Relaxed surfaces of YCuSe2 (P3m1)

Miller indices refer to the conventional cell with roughly a = 4.1 Å, c = 6.4 Å. A slab's termination, or an adsorbate's site, needn't be the most stable one. Unless it was free, the lattice is the bulk crystal's, which may come from another functional.

A (01-12) slab (7 Cu, 14 Se and 7 Y atoms), relaxed in r2SCAN with the first 12 atoms held:
28
Lattice="4.0798 0 0 0 9.536 0 0 0 30.3777" pbc="T T F"
Se 2.04 7.129 12.395
Y 0 5.237 12.73
Cu 0 1.838 12.972
Se 2.04 3.187 13.238
Se 0 0.211 14.767
Y 2.04 7.855 15.102
Cu 2.04 4.456 15.345
Se 0 5.805 15.61
Se 2.04 2.83 17.14
Y 0 0.937 17.475
Cu 0 7.074 17.717
Se 2.04 8.423 17.983
Se 2.04 1.883 7.618
Y 0 0.08 8.161
Se 2.04 7.58 8.312
Cu 0 6.627 8.992
Se 0 4.519 10.012
Y 2.04 2.632 10.304
Cu 2.04 8.633 10.507
Se 0 0.568 10.896
Se 0 5.427 19.454
Y 2.04 3.518 19.835
Cu 2.04 0.01 20.214
Se 0 1.468 20.378
Y 0 6.33 22.04
Cu 0 3.131 22.115
Se 2.04 8.135 22.156
Se 2.04 4.195 22.738

A (11-20) slab (7 Cu, 14 Se and 7 Y atoms), relaxed in r2SCAN:
28
Lattice="6.4032 0 0 0 7.0664 0 0 0 27.5394" pbc="T T F"
Se 1.432 4.868 7.432
Se 4.759 2.306 7.615
Y 6.376 0.054 7.911
Cu 3.563 4.262 8.232
Y 0.05 3.598 9.529
Cu 4.013 1.241 9.634
Se 1.58 1.224 9.718
Se 4.64 5.895 9.702
Se 4.718 2.379 11.721
Se 1.536 4.732 11.698
Y 0.032 0.028 11.777
Cu 3.948 4.694 11.775
Se 1.584 1.205 13.77
Cu 4.013 1.228 13.77
Y 0.045 3.557 13.77
Se 4.679 5.917 13.77
Y 0.032 0.028 15.763
Se 4.718 2.379 15.819
Se 1.536 4.732 15.842
Cu 3.948 4.694 15.765
Se 1.58 1.224 17.822
Se 4.64 5.895 17.837
Cu 4.013 1.241 17.906
Y 0.05 3.598 18.011
Cu 3.563 4.262 19.308
Y 6.376 0.054 19.629
Se 4.759 2.306 19.924
Se 1.432 4.868 20.107

A (01-13) slab (7 Cu, 14 Se and 7 Y atoms), relaxed in r2SCAN with the first 9 atoms held:
28
Lattice="4.0798 0 0 -2.0399 12.3836 0 0 0 27.8441" pbc="T T F"
Y 0 6.049 11.995
Cu 0 2.759 12.884
Se 2.04 4.134 12.886
Se 0 10.866 13.131
Y 2.04 9.073 13.822
Cu 2.04 5.784 14.711
Se 0 7.158 14.713
Se 0 1.507 14.958
Y 0 12.097 15.649
Se 2.04 1.77 7.598
Y 0 0.129 8.509
Se 0 10.542 9.078
Se 0 4.915 9.491
Cu 2.04 9.733 9.915
Y 2.04 3.138 10.024
Cu 0 12.049 10.992
Se 0 1.151 11.087
Se 2.04 7.866 11.337
Se 2.04 10.177 16.598
Cu 0 8.676 16.66
Se 2.04 4.544 16.757
Y 0 2.781 17.439
Cu 2.04 12.06 18.026
Se 2.04 0.807 18.539
Se 0 7.745 18.889
Y 2.04 5.959 19.113
Cu 2.04 2.851 19.784
Se 0 3.987 20.198

A (0001) slab (2 Cu, 4 Se and 2 Y atoms), relaxed in r2SCAN with the first 4 atoms held:
8
Lattice="4.0798 0 0 -2.0399 3.5332 0 0 0 25.6841" pbc="T T F"
Y 0 0 10.112
Se 0 2.355 11.631
Cu 0 2.355 14.053
Se 2.04 1.178 14.762
Se 2.04 1.178 8.103
Cu 0 2.355 8.092
Y 0 0 16.682
Se 0 2.355 18.085
